Relaxed surfaces of Y10O21 (P-1)

Miller indices refer to the conventional cell with roughly a = 3.7 Å, b = 3.9 Å, c = 61.5 Å, alpha = 89.8°, beta = 90.0°, gamma = 61.2°. A slab's termination, or an adsorbate's site, needn't be the most stable one. Unless it was free, the lattice is the bulk crystal's, which may come from another functional.

A (001) slab (42 O and 20 Y atoms), relaxed in r2SCAN+rVV10:
62
Lattice="3.7206 0 0 -1.8456 3.4086 0 0 0 75.7284" pbc="T T F"
O 1.039 2.862 7.562
O 1.996 2.357 8.568
Y 0.136 1.144 8.828
O 1.944 0.394 10.199
O 0.043 2.458 10.8
Y 1.905 1.713 12.151
O 0.044 0.494 12.654
O 1.904 1.705 14.44
Y 0.041 0.493 14.942
O 0.052 3.129 16.253
O 0.043 1.817 16.922
Y 1.9 1.045 18.233
O 1.912 3.241 18.734
O 1.896 1.043 20.52
Y 1.909 3.238 21.021
O 0.045 2.467 22.332
O 0.035 1.154 23.001
Y 1.892 0.382 24.312
O 1.904 2.578 24.813
O 1.889 0.38 26.599
Y 1.901 2.576 27.1
O 0.037 1.804 28.411
O 0.028 0.492 29.08
Y 0.039 3.129 30.391
O 1.896 1.916 30.892
O 0.035 3.126 32.678
Y 1.893 1.914 33.179
O 0.029 1.142 34.49
O 1.895 3.238 35.159
Y 0.031 2.466 36.47
O 1.889 1.254 36.971
O 0.027 2.464 38.757
Y 1.885 1.252 39.258
O 0.021 0.48 40.57
O 1.887 2.576 41.238
Y 0.023 1.804 42.549
O 1.881 0.592 43.051
O 0.02 1.802 44.836
Y 1.877 0.59 45.337
O 1.888 3.226 46.649
O 1.879 1.914 47.317
Y 0.015 1.142 48.628
O 0.027 3.338 49.13
O 0.012 1.14 50.915
Y 0.024 3.336 51.416
O 1.881 2.564 52.728
O 1.871 1.252 53.396
Y 0.007 0.48 54.708
O 0.02 2.676 55.209
O 0.004 0.478 56.994
Y 0.016 2.673 57.495
O 1.873 1.901 58.807
O 1.864 0.589 59.475
Y 1.875 3.226 60.787
O 0.012 2.013 61.288
O 1.872 3.224 63.074
Y 0.011 2.005 63.577
O 1.873 1.26 64.929
O -0.028 3.325 65.529
Y 1.78 2.574 66.9
O -0.08 1.361 67.16
O 0.877 0.856 68.166

A (010) slab (168 O and 80 Y atoms), relaxed in r2SCAN+rVV10 with the first 88 atoms held:
248
Lattice="3.7206 0 0 -0.0205 61.5651 0 0 0 28.9646" pbc="T T F"
O 2.766 30.199 12.194
O 1.888 5.169 12.355
Y 1.89 7.456 12.363
O 1.898 21.592 12.403
O -0.005 36.343 12.369
Y -0.003 38.63 12.377
O 0.005 52.766 12.417
O 0.028 2.688 12.46
Y 0.036 16.824 12.499
O 0.038 19.111 12.508
O 1.824 33.891 12.461
Y 1.863 47.999 12.514
O 1.866 50.285 12.522
O 1.893 11.246 13.034
Y 1.896 13.532 13.042
O 0 42.42 13.048
O 0.033 8.765 13.139
O 1.935 27.639 13.095
Y 0.002 44.707 13.057
O 0.01 58.842 13.096
Y 0.041 22.9 13.179
O 0.044 25.188 13.187
O 1.861 39.939 13.153
Y 1.869 54.075 13.193
O 1.871 56.362 13.201
O 0.993 31.332 13.362
O 1.898 17.322 13.713
Y 1.901 19.609 13.722
O 0.005 48.496 13.728
Y 0.008 50.783 13.736
O 0.036 3.354 13.774
O 0.039 14.841 13.818
Y 0.13 29.016 13.816
O 1.87 34.483 13.81
O 1.866 46.015 13.833
O 1.897 0.873 13.879
O 3.658 32.184 13.927
Y 1.874 60.151 13.871
O 1.904 23.398 14.393
Y 1.905 25.687 14.407
O 0.011 54.573 14.407
Y 0.013 56.859 14.415
Y 1.9 4.663 14.55
O 0.042 9.43 14.453
O 0.044 20.917 14.498
O 1.869 40.605 14.467
O 1.872 52.092 14.512
O 1.902 6.949 14.558
Y 0.008 35.836 14.558
O 0.009 38.124 14.572
O 1.976 29.338 15.038
Y 0.039 1.371 15.093
O 0.047 15.507 15.132
Y 1.783 32.506 15.148
O 1.875 46.681 15.147
O 0.016 60.649 15.085
Y 1.905 10.739 15.229
O 1.908 13.026 15.237
O 0.043 27.04 15.154
Y 0.012 41.914 15.243
O 1.877 58.168 15.19
O 0.015 44.2 15.251
O 0.921 30.19 15.602
O 0.042 5.161 15.764
Y 0.044 7.447 15.772
O 0.053 21.583 15.811
O 1.87 36.334 15.778
Y 1.872 38.622 15.786
O 1.88 52.757 15.826
O 1.903 2.68 15.869
Y 1.911 16.816 15.908
O 1.913 19.102 15.916
O 3.699 33.883 15.87
Y 0.018 47.99 15.922
O 0.02 50.277 15.931
O 0.047 11.237 16.443
O 1.908 8.756 16.548
Y 0.05 13.524 16.451
O 0.089 27.631 16.503
O 1.875 42.412 16.457
Y 1.877 44.698 16.465
O 1.885 58.834 16.504
Y 1.916 22.892 16.588
O 1.919 25.179 16.595
O 0.015 39.931 16.562
Y 0.023 54.066 16.601
O 0.026 56.353 16.609
O 2.868 31.324 16.771
O 2.158 2.191 7.608
O 2.687 33.542 7.669
O 1.82 40.687 7.844
O 1.917 6.64 7.919
O 1.159 29.004 7.929
O 3.633 37.827 7.944
O 0.201 27.935 8.121
Y 3.557 35.634 8.247
Y 0.205 0.975 8.267
Y 1.936 4.216 8.333
O 1.879 54.038 8.323
O 0.039 15.694 8.405
O 1.856 46.79 8.449
O 1.898 12.963 8.538
Y 0.834 32.579 8.48
Y 3.686 41.833 8.531
O 3.702 44.032 8.528
O 0.609 30.16 8.572
O 2.263 61.106 8.743
Y 1.897 10.908 8.815
O 0.808 57.195 8.826
Y 0.053 7.152 8.933
Y 1.785 38.607 8.857
O 1.874 52.773 8.972
O 0.061 4.967 9.051
Y 1.899 16.826 9.115
O 0.049 21.747 9.128
O 1.752 36.244 9.082
Y -0.003 47.9 9.135
O 1.902 19.003 9.169
O 0.004 50.111 9.214
O 1.15 58.416 9.416
O 1.905 8.715 9.539
Y 0.037 13.764 9.52
O 0.107 27.777 9.537
Y 1.845 44.729 9.504
O 0.037 11.241 9.695
Y 0.021 53.989 9.733
Y 1.911 22.863 9.813
O 2.775 31.424 9.784
O 3.679 39.879 9.845
O 1.835 42.388 9.763
O 3.664 56.395 9.774
O 1.92 25.067 9.892
O 0.131 34.305 10.133
Y 0.042 19.664 10.176
Y 2.046 29.175 10.241
Y 1.865 50.688 10.242
O 1.897 3.366 10.335
O 0.039 17.316 10.387
O 1.861 48.461 10.426
Y 3.594 60.201 10.386
O 0.107 0.911 10.453
O 1.898 14.874 10.465
O 1.744 32.2 10.466
O -0.006 45.995 10.487
O 1.897 9.49 10.829
Y 0.06 25.675 10.907
O 1.904 54.678 11.033
O 0.032 6.946 11.145
O 1.902 20.915 11.136
O 0.052 23.401 11.086
O -0.013 40.614 11.073
O 0.008 52.115 11.095
Y 1.831 56.892 11.08
Y 0.038 4.552 11.233
Y 1.81 35.795 11.212
O 1.846 38.111 11.176
Y 1.923 1.425 11.612
O 0.121 29.392 11.587
O 1.834 60.599 11.647
O 1.918 27.219 11.678
Y 3.595 32.565 11.727
O 0.035 13.021 11.822
O 1.897 15.507 11.773
O 0.002 46.676 11.753
O 3.681 58.196 11.772
Y 0.034 10.775 11.897
Y 1.857 41.959 11.884
O 1.861 44.229 11.853
O 0.052 17.293 17.112
Y 0.057 19.564 17.081
O 1.878 48.502 17.143
Y 1.879 50.747 17.068
O 1.953 3.326 17.192
O 1.911 14.846 17.212
Y 2.039 28.957 17.237
O 0.016 46.015 17.191
O 0.079 0.923 17.318
O -0.005 34.304 17.287
O 1.792 32.131 17.378
Y -0.01 60.098 17.353
Y 1.875 56.971 17.732
O 0.067 23.411 17.789
Y 0.103 25.727 17.752
O 0.011 40.607 17.828
O 1.881 54.577 17.82
Y 0.082 4.63 17.884
O 0.009 6.844 17.931
O 1.905 9.407 17.87
O 1.926 20.908 17.891
O 1.861 38.121 17.879
Y 1.853 35.847 18.058
O 0.016 52.032 18.136
O 0.052 13.061 18.539
O 1.92 15.527 18.477
O 0.169 29.322 18.499
O 0.015 46.649 18.5
O 1.806 60.612 18.512
Y 2.04 1.321 18.579
O 1.874 44.206 18.578
O 0.017 58.157 18.63
Y 0.048 10.835 18.723
Y 3.588 32.347 18.724
O 1.782 27.217 18.832
Y 1.871 41.859 18.789
O 1.955 21.643 19.12
O -0.006 36.455 19.073
O 1.969 5.128 19.19
Y 1.892 7.533 19.231
O 0.078 19.134 19.201
O 2.859 30.099 19.18
Y 0.002 38.659 19.152
O 1.876 50.281 19.27
O 1.806 33.746 19.428
Y 1.876 47.758 19.445
O 0.009 52.808 19.426
O 0.763 3.106 19.549
Y 0.068 16.793 19.46
O 1.91 11.411 19.75
Y 1.916 13.622 19.83
O 1.865 39.775 19.836
O 0.012 42.52 19.796
O 0.161 25.278 19.883
Y 0.014 44.696 19.85
O 1.853 56.555 19.914
O 0.039 8.749 19.992
Y 1.86 54.37 20.031
O 1.105 4.328 20.138
Y 0.128 22.915 20.108
Y 0.016 50.614 20.15
O 3.371 0.416 20.221
O 1.931 17.49 20.437
Y 1.948 19.689 20.433
O 1.304 31.362 20.393
O 0.015 48.559 20.426
O 0.058 14.732 20.515
Y 1.08 28.943 20.485
O 0.034 7.484 20.641
O 1.875 45.828 20.56
Y 3.698 57.306 20.632
Y 2.077 25.888 20.718
Y 1.709 60.547 20.697
O 1.712 33.588 20.844
O 2.001 23.695 21.021
O 0.754 32.518 21.036
O -0.004 54.883 21.046
O 0.093 20.835 21.121
O 2.947 27.98 21.296
O 3.476 59.331 21.356

A (011) slab (168 O and 80 Y atoms), relaxed in r2SCAN+rVV10 with the first 126 atoms held:
248
Lattice="3.7206 0 0 1.8545 61.6508 0 0 0 30.669" pbc="T T F"
O 1.898 17.724 11.906
O 3.735 44.646 11.956
O 3.759 15.253 12.148
Y 1.905 26.114 12.136
Y 3.733 42.363 12.074
O 1.88 53.222 12.056
O 1.904 23.829 12.248
O 3.741 50.751 12.298
Y 3.738 48.467 12.416
O 1.885 59.327 12.397
O 3.765 21.357 12.49
Y 1.783 32.964 12.499
O 1.976 29.795 12.564
O 3.746 56.856 12.64
O 3.757 3.781 12.739
O 3.764 27.506 12.808
Y 1.872 39.106 12.797
Y 3.744 54.572 12.758
O 1.87 36.821 12.916
O 1.897 1.309 12.981
O 3.762 9.885 13.081
O 4.641 30.677 13.081
O 3.699 34.379 13.144
Y 1.877 45.21 13.14
Y 3.749 60.677 13.099
O 1.902 7.414 13.323
O 1.875 42.927 13.258
Y 1.9 5.13 13.441
O 3.768 15.99 13.423
O 3.736 40.456 13.5
Y 1.883 51.315 13.482
O 1.88 49.032 13.601
O 1.908 13.519 13.665
Y 1.905 11.235 13.783
O 3.773 22.095 13.765
O 3.741 46.56 13.842
Y 1.888 57.42 13.824
O 1.886 55.136 13.942
O 1.913 19.623 14.007
Y 1.911 17.34 14.125
O 3.81 28.171 14.122
Y 3.76 1.874 14.166
O 2.868 31.873 14.185
O 3.747 52.665 14.184
O 1.919 25.729 14.349
O 1.891 61.241 14.284
Y 3.765 7.978 14.507
Y 1.916 23.444 14.468
O 3.745 35.044 14.458
O 3.752 58.77 14.526
O 3.763 5.695 14.626
O 1.812 32.755 14.701
Y 3.771 14.083 14.849
Y 2.005 29.586 14.766
O 3.744 41.193 14.775
O 1.903 3.223 14.868
O 3.768 11.799 14.967
O 1.884 38.722 15.017
Y 1.883 36.436 15.129
O 3.75 47.297 15.118
O 1.908 9.328 15.209
Y 3.776 20.188 15.191
O 3.773 17.904 15.31
O 1.89 44.826 15.359
Y 3.78 26.294 15.54
Y 1.887 42.543 15.478
O 3.755 53.402 15.46
O 1.914 15.433 15.551
O 3.779 24.009 15.652
O 1.895 50.931 15.702
Y 1.893 48.647 15.82
O 3.76 59.507 15.801
O 1.919 21.537 15.894
Y 3.658 33.144 15.903
O 3.851 29.975 15.968
O 1.901 57.035 16.043
O 1.911 3.961 16.143
O 1.918 27.686 16.211
Y 3.747 39.286 16.201
Y 1.898 54.752 16.162
O 3.745 37.001 16.32
O 0.051 1.489 16.385
O 1.917 10.065 16.485
O 2.796 30.857 16.484
O 1.853 34.559 16.547
Y 3.752 45.39 16.544
Y 1.904 60.857 16.503
O 3.777 7.594 16.727
O 3.75 43.107 16.662
Y 3.775 5.31 16.845
O 1.922 16.17 16.827
O 1.89 40.635 16.904
Y 3.758 51.495 16.886
O 3.755 49.211 17.004
O 3.783 13.699 17.068
Y 3.78 11.415 17.187
O 1.928 22.275 17.169
O 1.895 46.74 17.246
Y 3.763 57.6 17.228
O 3.761 55.316 17.346
O 3.788 19.803 17.411
Y 3.786 17.52 17.529
O 1.964 28.351 17.525
Y 1.914 2.054 17.57
O 1.022 32.053 17.588
O 1.901 52.845 17.588
O 3.766 61.421 17.688
O 3.794 25.909 17.753
Y 1.919 8.158 17.911
Y 3.791 23.624 17.872
O 1.9 35.224 17.861
O 1.906 58.949 17.93
O 1.917 5.875 18.029
O 3.687 32.935 18.105
Y 3.88 29.766 18.17
O 1.899 41.373 18.179
O 3.778 3.403 18.272
Y 1.925 14.263 18.253
O 1.922 11.979 18.371
O 3.759 38.901 18.421
Y 3.758 36.616 18.533
O 1.904 47.477 18.521
O 3.783 9.508 18.613
Y 1.93 20.367 18.595
O 1.928 18.084 18.713
O 3.765 45.006 18.763
O 1.775 32.587 7.648
O 3.678 35.053 7.651
O 3.72 40.999 8.095
Y 1.823 36.123 8.328
O 1.844 38.298 8.295
O 3.734 47.069 8.445
Y 3.635 33.014 8.576
O 1.868 44.333 8.641
Y 1.862 42.145 8.707
O 3.741 53.167 8.789
O 1.878 50.421 8.984
Y 1.875 48.228 9.06
O 3.746 59.271 9.131
Y 3.708 38.991 9.267
O 1.883 56.523 9.326
Y 1.881 54.328 9.406
O 1.897 3.726 9.473
O 3.371 30.769 9.621
O 3.695 36.67 9.613
Y 3.73 45.055 9.601
O 0.034 0.977 9.668
Y 1.887 60.433 9.748
O 1.9 9.835 9.817
O 1.801 34.227 9.751
O 3.726 42.723 9.939
Y 3.739 51.149 9.94
O 3.759 7.083 10.01
Y 3.758 4.888 10.09
O 1.9 15.947 10.112
O 1.858 40.28 10.159
O 3.761 13.192 10.34
O 3.736 48.818 10.283
Y 3.744 57.252 10.281
Y 3.76 11 10.431
O 1.903 22.06 10.435
O 4.322 31.449 10.415
O 1.873 46.359 10.5
Y 1.895 1.706 10.623
O 3.742 54.923 10.625
Y 3.76 17.127 10.72
O 3.762 19.328 10.651
O 1.962 28.019 10.719
O 1.88 52.456 10.841
Y 1.899 7.813 10.964
O 3.747 61.028 10.967
Y 3.764 23.242 11.062
O 3.766 25.439 11.104
Y 3.848 29.075 11.126
O 3.645 32.563 11.139
O 1.871 34.818 11.065
O 1.885 58.56 11.183
O 1.898 5.483 11.308
Y 1.9 13.931 11.299
O 1.87 41.013 11.396
O 3.757 3.014 11.524
O 1.901 11.595 11.649
Y 1.903 20.056 11.618
O 3.73 38.568 11.628
Y 3.727 36.301 11.737
O 1.878 47.11 11.725
O 3.761 9.122 11.864
O 1.902 53.608 18.805
O 3.786 15.62 18.944
Y 1.937 26.429 18.932
O 1.933 24.162 19.041
O 3.763 51.135 19.02
Y 3.76 42.674 19.051
O 1.907 59.716 19.145
O 3.793 21.717 19.273
Y 3.763 48.799 19.37
O 3.765 57.247 19.361
O 3.778 4.17 19.486
O 2.018 30.167 19.53
Y 1.815 33.655 19.543
O 3.792 27.913 19.604
O 1.897 37.291 19.565
Y 1.9 39.488 19.607
O 1.916 1.702 19.702
Y 3.764 54.917 19.705
O 3.784 10.274 19.828
Y 1.903 45.603 19.949
O 1.921 7.807 20.044
O 3.701 34.711 19.95
O 1.901 43.402 20.018
Y 3.768 61.024 20.046
O 3.79 16.371 20.169
O 3.76 40.67 20.234
Y 1.903 51.73 20.238
O 1.342 31.281 20.254
O 1.903 49.538 20.329
Y 1.919 5.478 20.388
O 1.927 13.912 20.386
O 3.805 22.45 20.51
O 3.764 46.783 20.557
Y 1.906 57.842 20.579
Y 1.925 11.581 20.729
O 1.938 20.007 20.73
O 1.904 55.647 20.659
Y 3.777 2.298 20.921
O 3.862 28.503 20.918
O 3.763 52.895 20.852
O 0.054 0.103 21.001
O 2.292 31.961 21.048
Y 1.933 17.676 21.068
O 1.968 26.06 21.056
O 3.766 59.004 21.196
O 3.78 6.207 21.343
Y 3.782 8.402 21.263
Y 1.955 23.739 21.402
O 1.917 3.459 21.538
Y 3.788 14.502 21.609
O 3.786 12.309 21.685
O 1.922 9.563 21.88
O 3.795 18.397 22.028
Y 3.801 20.586 21.962
Y 2.029 29.717 22.093
O 1.929 15.661 22.224
Y 3.84 26.607 22.341
O 3.819 24.432 22.374
O 1.943 21.731 22.574
O 1.986 27.677 23.018
O 3.888 30.143 23.021

A (111) slab (168 O and 80 Y atoms), relaxed in r2SCAN+rVV10 with the first 102 atoms held:
248
Lattice="3.8762 0 0 -1.9782 61.6469 0 0 0 27.8205" pbc="T T F"
Y -0.468 28.688 11.593
Y 1.781 4.3 11.672
Y 1.2 10.386 11.666
Y 0.619 16.473 11.659
Y 0.037 22.559 11.651
Y 2.713 35.512 11.708
Y 2.126 41.601 11.699
Y 1.545 47.687 11.692
Y 0.964 53.774 11.685
Y 0.383 59.86 11.679
O 2.36 0.497 11.793
O 1.78 6.584 11.787
O 1.199 12.67 11.78
O 0.617 18.757 11.773
O 0.036 24.844 11.766
O -1.17 37.798 11.821
O 2.125 43.884 11.814
O 1.544 49.971 11.807
O 0.963 56.057 11.8
O -0.65 31.845 11.877
O 3.125 10.832 12.746
O 2.544 16.919 12.739
O 1.962 23.005 12.732
O 1.442 28.958 12.676
O 3.706 4.746 12.753
Y 1.956 25.291 12.845
O 0.756 35.959 12.787
O 0.175 42.046 12.78
O -0.406 48.133 12.773
O -0.987 54.219 12.766
O -1.568 60.306 12.76
Y 0.409 0.943 12.874
Y -0.171 7.029 12.868
Y 3.124 13.116 12.861
Y 2.543 19.202 12.854
Y 0.756 38.244 12.902
Y 0.174 44.33 12.894
Y -0.407 50.417 12.888
Y -0.988 56.503 12.881
Y 1.26 32.115 12.96
O 0.445 29.776 13.379
O -0.748 27.207 13.546
O 1.572 2.887 13.608
O 0.992 8.974 13.602
O 0.411 15.06 13.595
O -0.171 21.147 13.588
O 2.483 34.057 13.624
O 1.918 40.188 13.636
O 1.337 46.275 13.629
O 0.756 52.361 13.622
O 0.175 58.448 13.615
O 2.722 2.187 14.205
O 2.141 8.273 14.199
O 1.56 14.36 14.192
O 0.979 20.446 14.185
O 0.414 26.578 14.197
O -0.808 39.487 14.233
O -1.39 45.574 14.226
O 1.906 51.661 14.219
O 1.325 57.747 14.212
O -0.231 33.428 14.275
O 2.452 30.859 14.441
Y 0.009 4.131 14.94
Y 3.304 10.218 14.933
Y 2.723 16.304 14.926
Y 2.141 22.391 14.919
Y 1.637 28.519 14.86
Y -1.388 59.691 14.946
O 3.303 12.501 15.048
O 2.722 18.588 15.041
O 2.141 24.675 15.034
Y 0.942 35.344 14.975
Y 0.355 41.432 14.967
Y -0.227 47.518 14.96
Y -0.808 53.605 14.953
O 0.589 0.328 15.061
O 0.008 6.415 15.054
O 1.455 31.677 15.145
O 0.935 37.629 15.088
O 0.353 43.716 15.081
O -0.228 49.802 15.074
O -0.809 55.889 15.068
O -0.329 28.789 15.943
O 1.934 4.577 16.02
O 1.353 10.663 16.014
O 0.772 16.75 16.007
O 0.19 22.836 16
O 2.28 41.878 16.047
O 1.698 47.964 16.04
O 1.117 54.051 16.034
O 0.537 60.137 16.027
Y 2.514 0.774 16.142
Y 1.933 6.861 16.135
Y 1.352 12.947 16.128
Y 0.771 19.034 16.121
Y 0.184 25.122 16.113
O -1.015 35.79 16.054
Y 1.116 56.334 16.148
Y -0.511 31.946 16.227
Y -1.016 38.075 16.169
Y 2.279 44.161 16.162
Y 1.697 50.248 16.155
O 1.054 30.73 7.262
O 1.735 3.095 8.08
O 1.153 9.181 8.073
O 0.566 15.265 8.065
O -0.038 21.349 8.055
O -0.538 27.435 8.134
O 0.986 31.751 8.073
O 2.031 40.327 8.113
O 1.484 46.463 8.102
O 0.914 52.564 8.094
O 0.337 58.654 8.086
O 2.372 33.959 8.237
Y 1.407 28.479 8.281
Y 3.634 4.348 8.498
O 3.532 6.543 8.544
Y 3.052 10.433 8.491
O 2.949 12.628 8.537
Y 2.464 16.517 8.483
O 2.357 18.712 8.53
Y 1.851 22.604 8.483
Y 0.058 41.598 8.535
Y -0.491 47.721 8.521
Y -1.062 53.818 8.512
Y -1.64 59.907 8.504
O 0.237 0.456 8.551
O 1.737 24.808 8.556
Y 0.522 35.417 8.585
O 0.469 37.629 8.602
O -0.032 43.808 8.579
O -0.589 49.92 8.566
O -1.163 56.015 8.558
O -0.622 30.047 8.899
Y 2.148 1.158 9.443
Y 1.567 7.245 9.436
Y 0.983 13.33 9.429
Y 0.39 19.413 9.422
Y -0.224 25.485 9.424
Y 0.749 56.717 9.449
Y 2.396 38.377 9.462
Y 1.884 44.521 9.46
Y 1.323 50.625 9.455
O 1.637 4.917 9.572
O 1.054 11.002 9.565
O 0.465 17.087 9.559
O -0.149 23.164 9.554
Y 2.762 32.227 9.602
O 2.421 36.017 9.597
O 1.938 42.186 9.599
O 1.387 48.295 9.592
O 0.816 54.388 9.585
O 0.239 60.477 9.578
O 2.242 29.781 9.917
O 2.194 15.194 10.346
O 1.598 21.275 10.339
O 0.969 27.375 10.289
O 3.36 3.024 10.359
O 2.779 9.11 10.352
O 0.262 34.032 10.389
O -0.217 40.264 10.382
O -0.766 46.393 10.378
O -1.337 52.493 10.372
O 1.962 58.583 10.365
O 0.638 2.349 10.941
O 0.057 8.435 10.934
O 3.35 14.522 10.927
O 2.76 20.613 10.921
O -0.76 57.909 10.948
O 2.17 26.841 10.957
O 0.96 39.645 10.969
O 0.396 45.736 10.961
O -0.18 51.823 10.954
O 0.341 31.089 11.089
O 1.47 33.573 11.067
O 2.556 29.545 16.731
O 1.427 27.061 16.753
O 3.657 2.725 16.873
O 3.078 8.811 16.866
O 2.502 14.898 16.859
O 1.937 20.989 16.851
O 0.728 33.794 16.863
O 0.137 40.021 16.9
O -0.453 46.112 16.893
O -1.036 52.199 16.886
O -1.617 58.285 16.88
O 0.357 8.142 17.449
O -0.213 14.241 17.443
O 3.115 20.37 17.438
O 2.636 26.603 17.432
O 0.935 2.051 17.455
O 1.928 33.26 17.531
O 1.299 39.359 17.482
O 0.703 45.44 17.475
O 0.118 51.525 17.468
O -0.463 57.611 17.462
O 0.655 30.853 17.904
O 2.658 0.158 18.242
O 2.081 6.246 18.236
O 1.51 12.339 18.229
O 0.959 18.448 18.222
O 0.476 24.617 18.224
Y 0.135 28.408 18.219
O 1.261 55.718 18.249
O -0.83 37.47 18.266
O 2.432 43.547 18.262
O 1.843 49.632 18.255
Y 2.149 3.917 18.371
Y 1.574 10.009 18.365
Y 1.013 16.114 18.361
Y 0.501 22.258 18.359
Y -0.755 35.149 18.397
Y 2.507 41.221 18.398
Y 1.914 47.304 18.391
Y 1.33 53.39 18.384
Y 0.749 59.476 18.378
O -0.357 30.587 18.922
O 2.929 16.826 19.242
O 2.428 23.006 19.218
Y 2.375 25.217 19.235
Y 0.661 0.727 19.316
O 0.184 4.62 19.262
Y 0.083 6.816 19.309
O 3.487 10.714 19.254
Y 3.388 12.914 19.3
Y 2.839 19.036 19.286
O 1.16 35.826 19.265
Y 1.046 38.03 19.338
O 0.54 41.922 19.291
Y 0.433 44.117 19.337
O -0.052 48.006 19.283
Y -0.155 50.201 19.33
O -0.635 54.091 19.276
Y -0.737 56.287 19.323
O -1.216 60.178 19.269
Y 1.49 32.155 19.54
O 0.525 26.675 19.583
O 2.56 1.98 19.734
O 1.983 8.07 19.727
O 1.413 14.171 19.719
O 0.866 20.308 19.708
O 1.911 28.883 19.748
O -0.441 33.199 19.686
O 1.744 51.454 19.748
O 1.162 57.539 19.741
O -0.941 39.286 19.765
O 2.331 45.369 19.755
O 1.843 29.905 20.558
